Relaxed structures: Im-3m Li(110) on Cmc21 MoP2(111)

12 cells of Li(110) on 3 of MoP2(111), with [1-1-3] along [1-10]; the film is strained by +0.9% and −1.4% in the plane and −0.2% along its normal. The learned potential PET-MAD placed the film on the substrate, for up to three pairs of terminations. DFT then relaxed up to 6 Å on each side of the interface, with the rest of the substrate held and the rest of the film rigid, and the same atoms of each slab alone.

The interface (Li60Mo30P60), relaxed in r2SCAN+rVV10:
150
Lattice="5.8099 0 0 2.571 17.5249 0 0 0 36" pbc="T T F"
P 3.014 1.026 6.512
P 3.871 6.867 6.512
P 4.728 12.709 6.512
Mo 3.128 3.263 7.069
Mo 3.985 9.105 7.069
Mo 4.842 14.947 7.069
P 5.23 4.483 7.348
P 6.087 10.324 7.348
P 6.944 16.166 7.348
P 2.35 5.564 7.408
P 3.207 11.406 7.408
P 4.064 17.247 7.408
Mo 5.096 0.909 7.752
P 0.838 2.858 7.791
Mo 5.954 6.75 7.752
P 1.695 8.7 7.791
Mo 6.81 12.592 7.752
P 2.552 14.541 7.791
P 3.752 2.503 9.131
P 4.609 8.344 9.131
P 5.466 14.186 9.131
Mo 3.937 4.959 9.459
Mo 4.794 10.8 9.459
Mo 5.651 16.642 9.459
P 5.275 0.139 9.989
P 6.132 5.981 9.989
P 6.989 11.823 9.989
P 2.33 1.331 10.246
P 3.187 7.173 10.246
P 4.044 13.014 10.246
Mo 5.953 2.531 10.261
Mo 6.81 8.372 10.261
Mo 7.667 14.214 10.261
P 1.732 4.42 10.466
P 2.589 10.261 10.466
P 3.446 16.103 10.466
P 4.636 4.088 11.66
P 5.493 9.93 11.66
P 6.35 15.772 11.66
Mo 3.948 0.7 12.03
Mo 4.805 6.542 12.03
Mo 5.662 12.383 12.03
P 0.317 1.738 12.598
P 1.174 7.58 12.598
P 2.031 13.422 12.598
P 3.223 2.952 12.818
Mo 1.005 4.115 12.843
P 4.08 8.794 12.818
Mo 1.862 9.957 12.843
P 4.937 14.635 12.818
Mo 2.719 15.799 12.843
P 1.73 0.187 13.075
P 2.587 6.029 13.075
P 3.444 11.871 13.075
P 5.486 5.671 14.249
P 6.339 11.513 14.253
P 7.199 17.358 14.251
Mo 4.81 2.263 14.61
Mo 5.667 8.105 14.618
Mo 6.521 13.948 14.628
P 1.174 3.307 15.171
P 2.021 9.155 15.192
P 2.876 15.003 15.196
P 4.073 4.5 15.391
Mo 1.848 5.66 15.435
P 4.931 10.343 15.408
Mo 2.693 11.51 15.448
P 5.788 16.19 15.404
Mo 3.548 17.353 15.442
P 2.591 1.738 15.611
P 3.439 7.573 15.625
P 4.288 13.419 15.64
P 6.423 7.29 16.948
P 5.56 1.478 16.967
P 7.268 13.144 16.953
Mo 5.667 3.867 17.146
Mo 6.492 9.693 17.199
Mo 7.343 15.553 17.217
P 3.984 0.257 17.824
P 2.04 4.869 17.824
P 4.863 6.069 17.844
Mo 1.951 1.412 17.883
Mo 2.811 7.205 17.901
P 2.85 10.763 17.865
P 5.713 11.922 17.873
Mo 3.658 13.063 17.921
P 3.715 16.649 17.857
P 4.246 9.158 18.13
P 5.098 15.02 18.12
P 3.491 3.311 18.233
Li 5.718 8.008 19.581
Li 6.489 13.811 19.625
Li 6.56 5.514 19.73
Li 5.802 0.156 19.751
Li 5.675 2.889 19.762
Li 7.351 11.292 19.807
Li 3.626 5.257 19.887
Li 4.571 11.025 19.883
Li 3.285 15.052 19.893
Li 5.713 16.723 19.854
Li 2.672 8.809 20.156
Li 2.97 2.199 20.389
Li 2.785 13.039 22.069
Li 4.013 7.287 22.333
Li 1.96 0.221 22.384
Li 1.25 6.294 22.399
Li 6.393 9.195 22.371
Li 5.174 14.862 22.391
Li 4.872 1.373 22.496
Li 1.525 3.304 22.48
Li 4.434 4.338 22.508
Li 5.917 12.022 22.486
Li 7.832 15.965 22.453
Li 3.324 10.278 22.61
Li 0.641 0.898 24.904
Li 3.276 2.358 24.904
Li 5.912 3.818 24.904
Li 2.737 5.279 24.904
Li 5.372 6.739 24.904
Li 2.197 8.2 24.904
Li 4.832 9.66 24.904
Li 1.657 11.12 24.904
Li 4.292 12.581 24.904
Li 6.927 14.041 24.904
Li 3.752 15.502 24.904
Li 6.387 16.962 24.904
Li 2.225 0.162 27.315
Li 4.86 1.623 27.315
Li 1.685 3.083 27.315
Li 4.32 4.544 27.315
Li 1.145 6.004 27.315
Li 3.78 7.464 27.315
Li 6.416 8.925 27.315
Li 3.241 10.385 27.315
Li 5.876 11.846 27.315
Li 2.701 13.306 27.315
Li 5.336 14.766 27.315
Li 7.971 16.227 27.315
Li 0.633 0.899 29.672
Li 3.268 2.36 29.672
Li 5.903 3.82 29.672
Li 2.728 5.281 29.672
Li 5.363 6.741 29.672
Li 2.188 8.201 29.672
Li 4.823 9.662 29.672
Li 1.648 11.122 29.672
Li 4.283 12.583 29.672
Li 6.919 14.043 29.672
Li 3.744 15.503 29.672
Li 6.379 16.964 29.672

The strained slab of Im-3m Li(110) alone (Li60), relaxed in r2SCAN+rVV10:
60
Lattice="5.8099 0 0 2.571 17.5249 0 0 0 23.04" pbc="T T F"
Li 0.682 0.91 6.755
Li 3.317 2.371 6.755
Li 5.952 3.831 6.755
Li 2.777 5.292 6.755
Li 5.413 6.752 6.755
Li 2.238 8.212 6.755
Li 4.873 9.673 6.755
Li 1.698 11.133 6.755
Li 4.333 12.594 6.755
Li 6.968 14.054 6.755
Li 3.793 15.514 6.755
Li 6.428 16.975 6.755
Li 2.276 0.176 9.11
Li 4.911 1.636 9.11
Li 1.736 3.096 9.11
Li 4.371 4.557 9.11
Li 1.196 6.017 9.11
Li 3.831 7.478 9.11
Li 6.466 8.938 9.11
Li 3.291 10.399 9.11
Li 5.926 11.859 9.11
Li 2.752 13.319 9.11
Li 5.387 14.78 9.11
Li 8.022 16.24 9.11
Li 0.691 0.908 11.517
Li 3.326 2.368 11.517
Li 5.961 3.828 11.517
Li 2.786 5.289 11.517
Li 5.421 6.749 11.517
Li 2.247 8.21 11.517
Li 4.882 9.67 11.517
Li 1.707 11.13 11.517
Li 4.342 12.591 11.517
Li 6.977 14.051 11.517
Li 3.802 15.512 11.517
Li 6.437 16.972 11.517
Li 2.275 0.172 13.928
Li 4.91 1.633 13.928
Li 1.735 3.093 13.928
Li 4.37 4.553 13.928
Li 1.195 6.014 13.928
Li 3.83 7.474 13.928
Li 6.465 8.935 13.928
Li 3.291 10.395 13.928
Li 5.926 11.855 13.928
Li 2.751 13.316 13.928
Li 5.386 14.776 13.928
Li 8.021 16.237 13.928
Li 0.683 0.909 16.285
Li 3.318 2.37 16.285
Li 5.953 3.83 16.285
Li 2.778 5.29 16.285
Li 5.413 6.751 16.285
Li 2.238 8.211 16.285
Li 4.873 9.672 16.285
Li 1.698 11.132 16.285
Li 4.333 12.592 16.285
Li 6.968 14.053 16.285
Li 3.793 15.513 16.285
Li 6.428 16.974 16.285
